Relaxed surfaces of CuCa17Mo5ReO36 (P1)

Miller indices refer to the conventional cell with roughly a = 9.3 Å, b = 9.3 Å, c = 10.9 Å, alpha = 90.0°, beta = 90.0°, gamma = 119.8°. A slab's termination, or an adsorbate's site, needn't be the most stable one. Unless it was free, the lattice is the bulk crystal's, which may come from another functional.

A (10-2) slab (51 Ca, 3 Cu, 15 Mo, 108 O and 3 Re atoms), relaxed in r2SCAN with the first 72 atoms held:
180
Lattice="9.3745 0 0 0.1461 19.4996 0 0 0 28.6451" pbc="T T F"
Ca 8.533 6.334 11.938
Ca 8.592 12.916 11.903
Ca 8.683 19.357 11.928
O 3.898 13.611 12.043
O 8.501 16.928 12.025
O 3.759 0.582 12.092
O 8.433 3.921 12.063
Ca 2.369 5.226 12.098
O 3.792 7.136 12.062
O 8.528 10.466 12.068
Ca 2.506 18.146 12.131
Ca 2.507 11.787 12.164
Cu 1.51 15.386 13.148
O 0.999 0.02 13.349
Ca 2.339 1.928 13.303
Ca 2.402 8.469 13.319
O 5.738 3.198 13.412
O 1.006 6.552 13.364
O 5.779 9.723 13.398
O 0.98 12.947 13.385
Ca 5.597 0.782 13.544
Ca 5.615 7.298 13.515
Ca 5.624 13.813 13.533
O 5.826 16.25 13.466
O 7.876 0.877 13.915
O 7.895 7.385 13.944
O 7.931 13.885 13.95
O 3.106 4.101 13.971
O 3.169 10.59 14.013
O 3.401 17.192 14.059
Ca 7.96 3.174 14.215
Ca 7.989 9.696 14.192
Ca 8.08 16.208 14.203
O 0.648 2.254 14.837
Mo 4.685 3.699 14.933
O 5.353 5.496 14.931
O 0.659 8.75 14.857
O 5.361 12.031 14.95
O 0.755 15.244 14.851
Mo 0.028 0.427 15.015
O 4.089 1.858 14.981
Mo 0.068 6.923 15.001
O 4.16 8.355 15.016
Mo 4.774 10.181 14.99
Mo 0.122 13.358 14.977
Re 4.87 16.708 15.037
O 5.509 18.529 15.014
O 8.853 5.097 15.132
O 8.979 18.095 15.133
O 8.88 11.573 15.193
O 4.406 14.954 15.253
Ca 1.511 4.147 15.813
Ca 1.579 10.624 15.828
Ca 1.639 17.134 15.787
O 6.324 3.251 15.989
O 1.614 6.464 16.049
O 6.388 9.796 15.977
O 6.502 16.391 16.006
O 1.64 12.936 16.073
O 1.729 19.458 16.061
Ca 3.817 0.129 16.436
Ca 3.907 6.571 16.461
Ca 3.904 13.047 16.471
O 8.497 0.824 16.577
O 3.725 4.142 16.558
O 8.504 7.296 16.625
O 3.803 10.635 16.596
Ca 7.114 11.939 16.632
O 8.537 13.849 16.596
O 3.899 17.179 16.602
Ca 7.105 5.359 16.665
Ca 7.252 18.5 16.697
O 8.418 0.363 7.77
Ca 7.393 11.521 7.831
O 8.567 13.227 7.784
Ca 7.381 18.196 7.784
Ca 7.305 5.418 8.043
O 8.263 7.287 8.032
O 5.343 5.947 8.758
O 5.793 19.277 8.849
O 1.043 3.019 8.93
O 5.844 12.666 8.912
O 1.191 16.005 8.938
Ca 0.847 0.619 8.961
O 1.142 9.575 9.022
Ca 0.986 13.57 8.973
Ca 7.255 14.503 9.031
Ca 7.131 1.605 9.075
Ca 0.824 7.243 9.057
Cu 6.99 8.134 9.058
O 3.101 0.703 9.442
O 7.754 3.78 9.438
O 3.265 13.643 9.388
O 7.871 16.752 9.375
O 3.097 7.216 9.528
O 7.993 10.292 9.549
Ca 3.186 2.977 9.762
Ca 3.313 9.438 9.843
Ca 3.302 15.875 9.879
O 5.432 8.502 10.065
O 5.396 15.037 10.225
O 5.229 2.056 10.255
Mo 4.679 6.611 10.319
Mo 4.616 0.187 10.376
O 0.551 5.332 10.352
Mo 4.747 13.165 10.404
Mo 0.132 16.49 10.379
O 0.727 18.292 10.379
Mo 0.064 3.477 10.453
Re 0.173 10.003 10.535
O 0.743 11.827 10.48
O 8.967 14.631 10.519
O 8.86 1.634 10.556
O 4.21 11.333 10.633
O 4.214 17.853 10.585
O 4.085 4.822 10.711
O 9.113 8.233 10.807
Ca 6.272 10.427 11.238
Ca 6.166 3.92 11.303
Ca 6.284 16.953 11.264
O 6.262 6.257 11.425
O 1.652 3.12 11.475
O 1.794 9.707 11.544
O 6.364 12.764 11.523
O 1.744 16.07 11.488
O 6.39 19.286 11.465
Cu 7.435 2.304 17.278
O 5.778 0.588 17.795
O 5.836 6.919 17.766
Ca 7.253 8.813 17.808
O 5.816 13.434 17.792
Ca 7.271 15.3 17.805
O 1.067 9.885 17.949
O 1.123 16.413 17.927
O 0.999 3.387 17.964
Ca 0.996 14.048 18.036
Ca 0.935 0.989 18.07
Ca 0.953 7.551 18.053
O 3.228 1.117 18.48
O 7.687 3.884 18.487
O 3.278 7.566 18.624
O 7.634 10.846 18.557
O 3.303 14.115 18.591
O 7.694 17.322 18.569
Ca 3.212 3.446 18.782
Ca 3.25 9.981 18.842
Ca 3.287 16.53 18.854
O 0.188 5.692 19.115
Mo 4.965 7.051 19.333
O 0.557 12.204 19.327
O 0.584 18.69 19.322
Mo 4.916 0.645 19.358
Mo 4.962 13.604 19.361
O 4.338 5.326 19.487
O 8.825 15.048 19.529
Re 0.065 3.876 19.574
O 8.772 8.562 19.572
O 4.307 11.905 19.646
Mo 0.194 16.883 19.641
O 4.381 18.459 19.645
O 5.255 8.877 19.692
Mo 0.16 10.42 19.662
O 5.237 15.432 19.718
O 9.066 2.077 19.843
O 4.863 2.358 20.051
Ca 6.254 4.137 20.21
Ca 6.324 10.832 20.329
Ca 6.368 17.349 20.33
O 6.313 0.186 20.517
O 1.59 3.839 20.458
O 1.618 9.936 20.528
O 1.656 16.418 20.515
O 6.251 6.568 20.59
O 6.31 13.183 20.589
Ca 8.503 0.153 20.818
Ca 8.463 6.732 20.761
Ca 8.553 13.227 20.757
O 8.367 4.423 21.01
O 8.451 10.939 21.108
O 8.507 17.397 21.115

A (10-2) slab (51 Ca, 3 Cu, 15 Mo, 108 O and 3 Re atoms), relaxed in r2SCAN with the first 60 atoms held:
180
Lattice="9.3745 0 0 0.1461 19.4996 0 0 0 27.6357" pbc="T T F"
Cu 6.139 8.672 12.043
Ca 7.032 1.756 12.214
O 5.775 12.807 12.244
Ca 7.115 14.715 12.199
O 1.034 3.01 12.293
O 5.609 6.234 12.28
O 1.139 15.985 12.307
O 5.782 19.339 12.259
Ca 0.87 0.585 12.411
Ca 0.878 7.1 12.429
O 1.081 9.537 12.362
Ca 0.998 13.568 12.439
O 3.15 0.672 12.839
O 3.186 7.172 12.845
O 3.277 13.663 12.81
O 7.798 3.877 12.908
O 7.882 16.887 12.866
O 8.03 10.478 12.954
Ca 3.244 2.983 13.087
Ca 3.335 9.495 13.098
Ca 3.361 15.961 13.11
O 5.385 8.531 13.746
O 5.424 15.041 13.732
O 5.289 2.037 13.753
O 0.616 5.318 13.845
Mo 9.46 16.486 13.828
O 0.754 18.282 13.826
Mo 4.698 0.21 13.897
O 8.789 1.642 13.911
Mo 0.029 3.468 13.886
Mo 4.751 6.645 13.872
Re 0.125 9.995 13.932
O 0.764 11.816 13.91
Mo 4.803 13.213 13.91
O 8.864 14.645 13.877
O 4.234 11.382 14.028
O 4.254 17.883 14.028
O 4.135 4.859 14.088
O 9.035 8.241 14.148
Ca 6.208 3.911 14.724
Ca 6.268 10.421 14.682
Ca 6.286 16.933 14.708
O 1.643 3.083 14.872
O 1.757 9.678 14.901
O 1.725 16.038 14.885
O 6.389 19.25 14.944
O 6.269 6.222 14.968
O 6.358 12.745 14.956
Ca 8.592 12.916 15.332
Ca 8.533 6.334 15.367
Ca 8.683 19.357 15.356
O 3.759 0.582 15.52
O 8.433 3.921 15.492
Ca 2.369 5.226 15.527
O 3.792 7.136 15.491
O 8.528 10.466 15.497
O 3.898 13.611 15.472
O 8.501 16.928 15.453
Ca 2.507 11.787 15.592
Ca 2.506 18.146 15.56
O 5.863 9.238 7.815
O 1.094 12.695 7.821
O 5.827 15.718 7.806
O 1.13 0.099 7.865
O 5.729 2.761 7.89
O 1.266 6.179 7.855
Ca 2.399 8.061 7.852
Cu 2.191 1.592 8.026
Ca 5.591 0.457 8.068
Ca 5.81 6.918 8.076
Ca 5.804 13.426 8.069
Ca 2.428 14.447 8.08
O 7.975 6.986 8.209
O 3.212 10.143 8.286
O 7.923 13.528 8.342
O 7.762 0.524 8.368
O 3.213 16.529 8.383
O 3.189 3.051 8.485
Ca 7.904 2.804 8.663
Ca 7.989 15.786 8.686
Ca 7.988 9.167 8.847
O 0.727 8.424 9.139
O 5.202 5.052 9.185
Mo 0.109 6.452 9.236
O 4.148 7.848 9.225
Mo 4.753 9.825 9.205
O 0.655 14.894 9.248
Mo 9.364 0.055 9.297
O 5.434 11.582 9.271
Mo 9.437 12.944 9.28
Mo 4.8 16.295 9.284
O 5.381 18.095 9.251
Re 4.78 3.224 9.431
O 8.831 4.7 9.43
O 4.238 14.299 9.356
O 8.939 17.727 9.371
O 0.394 1.951 9.471
O 8.858 11.156 9.491
O 4.615 1.409 9.853
Ca 1.5 3.737 10.178
Ca 1.567 10.267 10.176
Ca 1.572 16.773 10.194
O 6.421 3.096 10.411
O 6.354 9.313 10.37
O 1.655 12.562 10.416
O 6.438 15.885 10.354
O 1.596 6.016 10.478
O 1.659 19.025 10.465
Ca 3.809 6.221 10.795
O 3.772 3.786 10.935
O 8.58 6.985 10.852
O 3.789 10.162 10.874
Ca 3.923 12.618 10.851
O 3.847 16.662 10.937
Ca 3.912 19.075 10.881
O 8.409 0.355 11.029
O 8.537 13.353 11.008
Ca 7.186 18.031 10.994
Ca 7.238 5.165 11.14
Ca 7.164 11.457 11.08
Cu 1.582 14.648 16.019
Ca 2.368 1.943 16.679
Ca 2.323 8.465 16.702
O 1.006 0.021 16.78
O 0.984 6.539 16.823
O 5.676 9.733 16.821
Ca 5.622 0.791 16.945
O 5.723 3.21 16.861
Ca 5.605 7.331 16.892
Ca 5.754 13.871 16.89
O 5.885 16.309 16.907
O 1.206 13.118 16.952
O 7.902 0.844 17.386
O 3.139 4.095 17.361
O 7.875 7.4 17.354
O 2.986 10.748 17.532
O 7.952 13.872 17.45
O 3.509 17.327 17.458
Ca 7.954 3.154 17.593
Ca 7.896 9.721 17.627
Ca 8.155 16.182 17.563
O 0.688 2.254 18.295
O 4.038 8.332 18.33
O 0.603 8.789 18.317
O 5.159 12.124 18.319
Ca 3.094 13.123 18.303
O 5.325 5.613 18.424
Mo 0.111 0.477 18.508
O 4.08 1.853 18.474
Mo 4.718 3.651 18.473
Mo 9.396 7.005 18.52
Mo 4.657 10.143 18.495
Re 4.916 16.697 18.511
O 5.562 18.652 18.54
O 8.825 5.034 18.562
O 4.338 14.988 18.569
O 9.048 18.014 18.554
O 8.732 11.589 18.691
O 0.604 15.195 18.668
Mo 9.303 13.478 18.851
Ca 1.551 4.234 18.994
Ca 1.746 17.118 18.953
Ca 1.475 10.588 19.298
O 6.275 3.352 19.422
O 6.259 9.946 19.39
O 6.487 16.418 19.412
O 1.786 19.356 19.42
O 1.563 6.458 19.466
Ca 3.709 6.566 19.631
Ca 3.749 0.056 19.703
O 1.441 12.812 19.696
Ca 7.077 5.416 19.78
Ca 6.784 12.046 19.81
Ca 7.352 18.442 19.836
O 3.672 4.234 19.932
O 8.496 0.719 19.995
O 8.358 7.22 19.98
O 3.678 10.375 20.005
O 3.916 17.212 19.984
O 8.209 13.732 20.214

A (1-20) slab (51 Ca, 3 Cu, 15 Mo, 108 O and 3 Re atoms), relaxed in r2SCAN with the first 69 atoms held:
180
Lattice="10.9131 0 0 0.0605 16.2012 0 0 0 29.0314" pbc="T T F"
Ca 5.809 0.896 12.039
Ca 2.221 6.275 12.015
O 2.918 13.638 12.015
O 4.78 2.973 12.105
O 1.138 8.347 12.147
Ca 9.519 11.692 12.058
O 8.439 13.75 12.134
O 10.135 2.949 12.197
O 6.558 8.364 12.211
Ca 1.422 2.988 12.865
Ca 9.528 5.103 12.947
Ca 5.048 13.925 12.914
Ca 8.738 8.477 12.954
Ca 5.901 10.546 12.961
O 0.82 5.131 13.598
O 6.142 5.255 13.725
O 8.087 10.626 13.662
O 2.512 10.653 13.707
O 4.434 16.057 13.678
O 9.784 16.066 13.748
Ca 8.641 1.922 13.79
Ca 5.048 7.312 13.81
Ca 1.446 12.737 13.779
Cu 2.665 15.659 13.891
O 6.484 1.339 14.259
O 2.85 6.666 14.268
O 8.421 6.681 14.328
O 4.797 12.115 14.286
O 10.187 12.127 14.266
O 1.049 1.355 14.403
Ca 5.029 3.274 14.382
Ca 8.739 14.078 14.413
Ca 1.438 8.655 14.453
O 2.831 3.913 14.605
O 1.169 14.834 14.647
O 8.402 4.026 14.694
O 10.181 9.349 14.705
O 4.804 9.434 14.657
O 6.56 14.789 14.663
Re 1.797 5.418 15.231
Mo 5.496 0.084 15.318
Mo 10.865 0.135 15.267
Mo 7.264 5.468 15.272
Mo 3.637 10.857 15.264
Mo 9.116 10.868 15.278
O 0.641 6.758 15.682
O 6.137 6.916 15.848
O 2.518 12.317 15.82
O 9.69 1.502 15.87
O 4.43 1.59 15.901
O 8.077 12.375 15.878
Ca 5.883 13.054 16.12
Ca 2.258 2.219 16.162
O 0.757 4.163 16.208
O 6.12 4.261 16.216
Ca 9.479 7.668 16.172
O 2.558 9.664 16.175
O 9.852 15.034 16.232
O 8.032 9.604 16.255
O 4.45 15.02 16.284
Ca 9.475 3.625 16.745
O 2.875 5.571 16.702
Ca 5.827 9.03 16.726
Ca 2.238 14.409 16.702
O 1.095 0.28 16.834
O 8.395 5.683 16.821
O 4.797 11.107 16.792
O 6.514 0.297 16.898
O 10.152 11.083 16.884
O 6.356 0.362 7.749
O 10.055 11.08 7.779
Ca 5.8 2.334 8.368
Ca 1.202 11.101 8.376
Ca 9.578 13.053 8.449
Ca 8.336 0.473 8.553
Ca 4.889 6.04 8.667
O 2.49 2.492 9.045
O 0.807 13.242 8.951
O 6.224 13.277 9.05
Ca 5.134 15.319 9.049
O 7.865 2.6 9.133
O 9.809 7.881 9.094
O 4.272 8.079 9.055
Ca 8.717 9.925 9.05
Ca 1.283 4.424 9.292
Cu 2.56 7.525 9.294
O 4.742 4.024 9.51
O 10.084 4.033 9.564
O 6.51 9.436 9.559
O 8.518 14.724 9.613
O 2.907 14.781 9.561
O 1.26 9.27 9.663
Ca 5.112 11.387 9.727
Ca 1.469 0.494 9.84
Ca 8.769 5.953 9.785
O 2.917 11.983 9.812
O 10.163 1.266 9.897
O 6.576 6.678 9.855
O 4.734 1.281 10.009
O 1.131 6.563 9.954
O 8.39 12.032 10.061
Re 1.883 13.539 10.5
Mo 3.59 2.689 10.598
Mo 9.091 2.773 10.585
Mo 10.896 8.191 10.568
Mo 5.549 8.279 10.627
Mo 7.286 13.527 10.595
O 0.731 14.888 11.013
O 9.787 9.58 11.13
O 6.184 14.996 11.115
O 2.484 4.166 11.154
O 8.085 4.298 11.253
O 4.493 9.72 11.251
O 8.048 1.428 11.534
O 2.516 1.517 11.511
Ca 5.908 4.92 11.47
O 4.471 6.862 11.487
O 9.848 6.893 11.549
Ca 2.288 10.335 11.488
O 0.823 12.217 11.46
O 6.123 12.336 11.533
Ca 9.571 15.723 11.512
Ca 8.666 0.295 17.59
Ca 5.006 5.754 17.565
Ca 1.417 11.276 17.587
Ca 5.629 2.458 17.685
Ca 9.543 13.259 17.718
Cu 2.221 8.288 17.878
O 7.901 2.491 18.227
O 4.245 7.91 18.179
O 0.848 13.352 18.255
O 2.521 2.657 18.427
O 9.766 8.009 18.439
Ca 1.41 4.75 18.498
Ca 8.656 10.059 18.512
O 6.196 13.426 18.451
Ca 5.049 15.425 18.576
O 2.841 14.902 18.883
O 10.078 4.02 18.971
O 4.838 4.11 18.999
O 6.439 9.406 18.973
O 1.139 9.55 18.962
O 8.569 14.86 19.016
O 1.475 6.966 19.101
Ca 1.438 0.632 19.152
Ca 8.746 6.071 19.207
Ca 5.107 11.505 19.18
O 2.905 12.11 19.249
O 4.758 1.366 19.422
O 10.13 1.403 19.411
O 6.501 6.784 19.36
O 8.48 12.143 19.38
Mo 8.839 2.774 19.729
Mo 5.191 8.178 19.693
Mo 10.889 8.309 20.034
Re 1.868 13.645 19.966
Mo 3.494 2.873 20.143
Mo 7.244 13.642 20.126
O 4.323 9.595 20.444
O 0.696 14.979 20.415
O 7.973 4.212 20.48
O 2.556 4.426 20.498
O 6.337 15.204 20.527
O 9.778 9.654 20.568
O 10.306 6.772 20.737
Ca 2.227 10.492 20.747
Ca 5.8 5.01 20.764
O 0.82 12.325 20.819
Ca 9.494 15.776 20.791
O 2.486 1.659 20.919
O 6.273 12.4 20.918
O 8.158 1.62 21.021
O 4.547 7 20.991
Ca 2.305 6.588 21.13
Ca 9.607 11.869 21.222
Ca 5.928 1.113 21.252
O 3.006 13.789 21.253
O 1.261 8.551 21.392
O 4.802 3.074 21.473
O 8.543 13.828 21.481

A (012) slab (51 Ca, 3 Cu, 15 Mo, 108 O and 3 Re atoms), relaxed in r2SCAN with the first 60 atoms held:
180
Lattice="9.33 0 0 0.0777 19.5927 0 0 0 27.4445" pbc="T T F"
O 8.371 7.087 12.043
Ca 6.968 8.993 12.049
O 8.307 0.551 12.115
Ca 6.924 2.442 12.083
O 8.374 13.592 12.103
Ca 7.012 15.5 12.063
Cu 4.448 0.47 12.216
O 3.723 4.003 12.194
O 3.66 10.224 12.156
O 3.683 16.715 12.166
Ca 3.79 7.786 12.291
Ca 3.786 14.294 12.264
O 1.449 1.375 12.729
O 1.53 7.878 12.709
O 6.245 11.129 12.722
O 1.524 14.439 12.664
O 6.272 17.613 12.733
O 6.231 4.637 12.773
Ca 1.462 3.656 12.909
Ca 1.448 10.203 12.927
Ca 1.462 16.776 12.915
O 8.685 2.766 13.593
O 8.72 9.275 13.551
O 8.743 15.807 13.595
Mo 9.285 0.934 13.724
Mo 9.245 7.434 13.695
Mo 4.657 10.704 13.734
O 4.059 12.539 13.721
Mo 9.332 13.981 13.725
O 4.066 19.066 13.676
Re 4.65 4.24 13.751
O 4.083 6.078 13.802
O 5.273 8.882 13.763
O 5.293 15.374 13.786
Mo 4.688 17.166 13.758
O 5.252 2.518 13.897
O 0.571 5.61 13.852
O 0.588 12.147 13.862
O 0.579 18.678 13.886
Ca 7.87 11.187 14.511
Ca 7.882 4.642 14.592
Ca 7.883 17.749 14.558
O 3.082 3.829 14.733
O 7.75 6.939 14.675
O 3.066 16.858 14.731
O 7.701 0.47 14.801
O 3.054 10.313 14.752
O 7.803 13.513 14.795
Ca 5.445 0.567 15.155
Ca 5.558 13.58 15.209
O 5.632 4.74 15.335
Ca 5.564 7.16 15.26
O 5.677 11.154 15.323
O 5.648 17.701 15.328
O 0.875 1.313 15.387
Ca 2.291 5.963 15.401
O 0.896 7.86 15.378
Ca 2.324 12.455 15.378
O 0.953 14.362 15.355
Ca 2.337 19.015 15.36
O 3.666 0.496 7.466
O 3.84 13.457 7.561
Ca 2.322 2.29 7.743
O 8.293 3.395 7.685
O 3.65 6.967 7.652
O 8.331 9.945 7.663
O 8.389 17.047 7.666
Ca 8.354 7.654 7.949
Ca 2.369 8.77 7.852
Ca 8.357 1.086 7.966
Ca 2.258 14.911 8.14
O 1.539 4.334 8.196
O 6.222 7.76 8.185
O 1.598 10.831 8.233
O 6.4 14.263 8.183
O 6.244 1.184 8.28
O 1.621 17.131 8.318
Ca 6.244 16.544 8.419
Ca 6.179 10.014 8.541
Ca 6.165 3.426 8.597
Cu 8.158 14.11 8.682
Mo 4.582 0.633 8.996
O 4.065 2.605 8.974
Mo 4.827 13.749 9.026
O 4.208 15.659 8.974
O 8.692 5.798 9.149
Mo 4.686 7.193 9.109
O 4.115 9.151 9.081
Mo 9.339 10.551 9.129
O 0.633 2.039 9.168
Mo 9.318 4.015 9.15
O 0.615 8.553 9.197
O 8.743 12.321 9.159
Re 9.345 17.109 9.186
O 5.325 18.447 9.219
O 5.275 5.395 9.293
O 5.287 11.936 9.348
O 0.319 15.158 9.295
O 8.862 18.938 9.297
Ca 3.207 4.477 9.999
Ca 3.219 11.061 10.035
Ca 3.328 17.481 10.041
O 3.112 0.175 10.081
O 3.037 13.45 10.088
O 7.721 10.103 10.217
O 7.761 16.692 10.196
O 7.725 3.566 10.258
O 3.142 6.776 10.265
Ca 0.953 0.413 10.749
Ca 0.909 6.866 10.69
Ca 0.866 13.309 10.74
O 5.508 1.111 10.838
O 0.989 4.369 10.769
O 5.603 7.605 10.837
O 0.995 10.937 10.796
O 5.602 14.14 10.837
O 1.011 17.501 10.779
Ca 6.953 5.725 10.903
Ca 6.965 12.232 10.921
Ca 6.975 18.836 10.906
Ca 2.311 2.633 16.548
Ca 2.371 15.705 16.54
O 3.639 7.343 16.624
Ca 2.278 9.187 16.562
O 3.647 0.721 16.665
O 8.286 3.879 16.722
Cu 9.123 7.212 16.693
O 3.721 13.778 16.665
O 8.367 16.997 16.694
Ca 8.358 1.46 16.775
O 8.416 10.855 16.784
Ca 8.463 14.55 16.795
O 6.103 1.592 17.184
O 1.521 4.742 17.234
O 6.206 14.63 17.197
O 1.597 17.874 17.211
O 6.1 8.078 17.339
O 1.565 11.426 17.295
Ca 6.039 3.907 17.429
Ca 6.148 10.359 17.431
Ca 6.144 16.941 17.42
O 3.991 9.562 18.15
O 4.074 16.03 18.133
O 3.985 2.961 18.181
O 8.66 6.312 18.189
O 0.68 15.619 18.296
Mo 9.358 17.407 18.311
O 8.748 19.37 18.305
Mo 4.605 1.194 18.364
O 0.556 2.507 18.387
Mo 9.266 4.269 18.352
O 5.099 5.758 18.387
Mo 4.538 7.765 18.365
Re 9.34 10.997 18.36
O 5.263 12.282 18.426
O 8.75 12.958 18.423
Mo 4.668 14.258 18.355
O 5.271 18.804 18.4
O 0.634 9.302 18.488
Ca 3.193 17.992 18.831
Ca 3.076 4.928 18.91
Ca 3.181 11.486 18.924
O 2.949 7.162 19.223
O 3.079 0.608 19.32
O 7.678 4.148 19.26
O 7.809 10.651 19.3
O 3.15 13.71 19.332
O 7.801 17.097 19.259
Ca 6.88 6.29 19.456
Ca 0.859 7.265 19.462
Ca 0.949 0.661 19.561
Ca 1.034 13.906 19.632
Ca 6.955 12.708 19.69
Ca 6.983 19.156 19.651
O 5.658 1.392 19.814
O 0.918 4.949 19.802
O 1.026 11.599 19.838
O 5.696 14.506 19.82
O 1.076 17.954 19.796
O 5.452 7.928 19.917

A (110) slab (51 Ca, 3 Cu, 15 Mo, 108 O and 3 Re atoms), relaxed in r2SCAN with the first 70 atoms held:
180
Lattice="10.9131 0 0 -0.0694 16.1778 0 0 0 29.0699" pbc="T T F"
O 0.76 12.166 11.737
Cu 2.587 7.163 11.829
Ca 5.867 0.82 12.04
Ca 9.468 11.614 12.084
O 4.769 2.844 12.168
O 10.147 2.927 12.217
O 1.091 8.228 12.172
O 6.482 8.265 12.204
O 8.341 13.666 12.156
O 2.771 13.644 12.297
Ca 1.403 3.052 12.945
Ca 8.662 8.399 12.946
Ca 9.444 5.034 12.953
Ca 5.805 10.388 12.991
Ca 4.968 13.766 12.963
Ca 2.197 15.835 13
O 8 10.515 13.701
O 4.369 15.918 13.676
Ca 8.703 1.837 13.842
O 6.103 5.125 13.767
Ca 4.97 7.171 13.82
O 2.44 10.492 13.78
O 9.63 15.935 13.768
O 0.606 5.058 13.986
Ca 1.362 12.589 13.962
O 6.523 1.247 14.307
O 10.074 12.028 14.326
O 1.104 1.2 14.353
Ca 5.014 3.157 14.43
O 8.361 6.58 14.357
Ca 1.368 8.511 14.424
O 4.72 11.935 14.351
Ca 8.58 13.92 14.431
O 2.84 6.532 14.513
O 0.988 14.733 14.621
O 8.386 3.92 14.723
O 10.11 9.236 14.713
O 4.72 9.259 14.714
O 6.423 14.616 14.706
O 2.816 3.875 14.765
Mo 7.229 5.34 15.311
Mo 3.559 10.731 15.324
Mo 9.039 10.738 15.308
Mo 10.805 16.087 15.254
Mo 5.436 16.157 15.273
Re 1.763 5.329 15.374
O 4.398 1.444 15.895
O 9.8 1.392 15.909
O 6.085 6.757 15.893
O 2.48 12.112 15.91
O 7.954 12.212 15.923
O 0.722 6.799 15.982
Ca 2.187 2.11 16.219
Ca 9.441 7.531 16.184
Ca 5.749 12.905 16.189
O 9.663 14.9 16.24
O 6.108 4.1 16.26
O 2.434 9.479 16.271
O 8.009 9.453 16.317
O 4.313 14.844 16.282
O 0.786 4.052 16.431
Cu 2.544 15.226 16.523
Ca 5.824 8.883 16.733
Ca 9.494 3.499 16.778
O 8.368 5.551 16.849
O 1.117 0.113 16.866
O 6.508 0.15 16.898
O 4.726 10.907 16.861
O 10.104 10.991 16.911
O 2.797 5.529 16.991
O 6.358 0.237 7.795
O 2.701 5.663 7.816
O 9.964 11.089 7.785
Ca 5.745 2.187 8.431
Ca 2.165 7.639 8.408
Ca 9.325 13.014 8.424
Ca 8.348 0.43 8.56
Ca 4.662 5.807 8.628
Ca 1.014 11.175 8.568
O 2.543 2.372 9.084
Ca 1.425 4.448 9.148
O 9.712 7.795 9.078
O 4.258 7.968 9.116
Ca 8.695 9.85 9.131
O 6.13 13.159 9.088
Ca 5.016 15.214 9.115
O 7.854 2.521 9.161
O 0.496 13.252 9.326
O 10.108 3.954 9.59
O 1.133 9.261 9.626
O 6.484 9.412 9.595
O 4.815 3.846 9.663
Ca 8.675 5.837 9.746
O 2.769 14.637 9.723
O 8.373 14.66 9.652
Ca 1.451 0.525 9.812
Ca 5.047 11.262 9.79
O 10.161 1.18 9.894
O 6.494 6.603 9.901
O 0.989 6.584 9.996
O 2.768 12.003 10.001
O 4.685 1.121 10.082
O 8.319 11.963 10.096
Mo 3.583 2.675 10.646
Mo 9.111 2.736 10.588
Mo 10.82 7.971 10.578
Mo 5.516 8.157 10.551
Mo 7.178 13.43 10.645
Re 1.744 13.471 10.713
O 2.497 4.056 11.158
O 8.046 4.217 11.244
O 9.795 9.498 11.175
O 4.424 9.634 11.234
O 6.058 14.864 11.172
O 0.738 14.956 11.3
Ca 5.843 4.85 11.533
O 4.374 6.762 11.534
O 9.659 6.823 11.545
Ca 9.431 15.662 11.515
O 2.427 1.434 11.595
O 8.097 1.353 11.578
Ca 2.212 10.174 11.555
O 6.04 12.22 11.581
Ca 8.678 0.202 17.619
Ca 4.991 5.563 17.647
Ca 1.35 11.001 17.597
Ca 5.605 2.284 17.728
Ca 2.019 7.71 17.728
Ca 9.228 13.093 17.684
O 7.892 2.347 18.25
O 4.269 7.744 18.252
O 0.581 13.121 18.391
O 2.531 2.42 18.498
O 9.686 7.87 18.498
O 6.15 13.224 18.491
Ca 8.715 9.882 18.621
Ca 4.999 15.24 18.587
Ca 1.403 4.48 18.747
O 1.253 9.324 19.016
O 4.852 3.905 19.078
O 10.039 3.867 19.089
O 6.441 9.254 19.06
O 8.457 14.71 19.063
Ca 1.419 0.534 19.198
Ca 8.64 5.936 19.24
Ca 5.045 11.306 19.214
O 0.919 6.613 19.341
O 10.108 1.234 19.425
O 6.416 6.604 19.431
O 2.757 12.008 19.437
O 2.848 14.583 19.45
O 4.844 1.13 19.457
O 8.449 11.991 19.479
Mo 8.793 2.64 19.775
Mo 5.194 8.05 19.764
Re 1.557 13.407 19.818
Mo 3.533 2.651 20.244
Mo 10.817 7.959 20.184
Mo 7.174 13.449 20.21
O 7.856 4.028 20.491
O 4.271 9.478 20.47
O 0.54 14.757 20.482
O 2.65 4.147 20.609
O 10.073 9.675 20.57
O 6.237 14.981 20.596
Ca 2.062 10.178 20.827
Ca 9.34 15.668 20.843
Ca 5.683 4.854 20.899
O 2.536 1.373 20.965
O 9.642 6.951 21.009
O 6.164 12.214 20.966
O 8.184 1.468 21.093
O 4.65 6.946 21.21
O 0.998 12.334 21.199
Ca 5.972 0.929 21.309
Ca 9.635 11.745 21.298
Cu 2.869 7.314 21.417
O 1.255 8.152 21.517
O 4.855 2.829 21.559
O 8.464 13.663 21.552
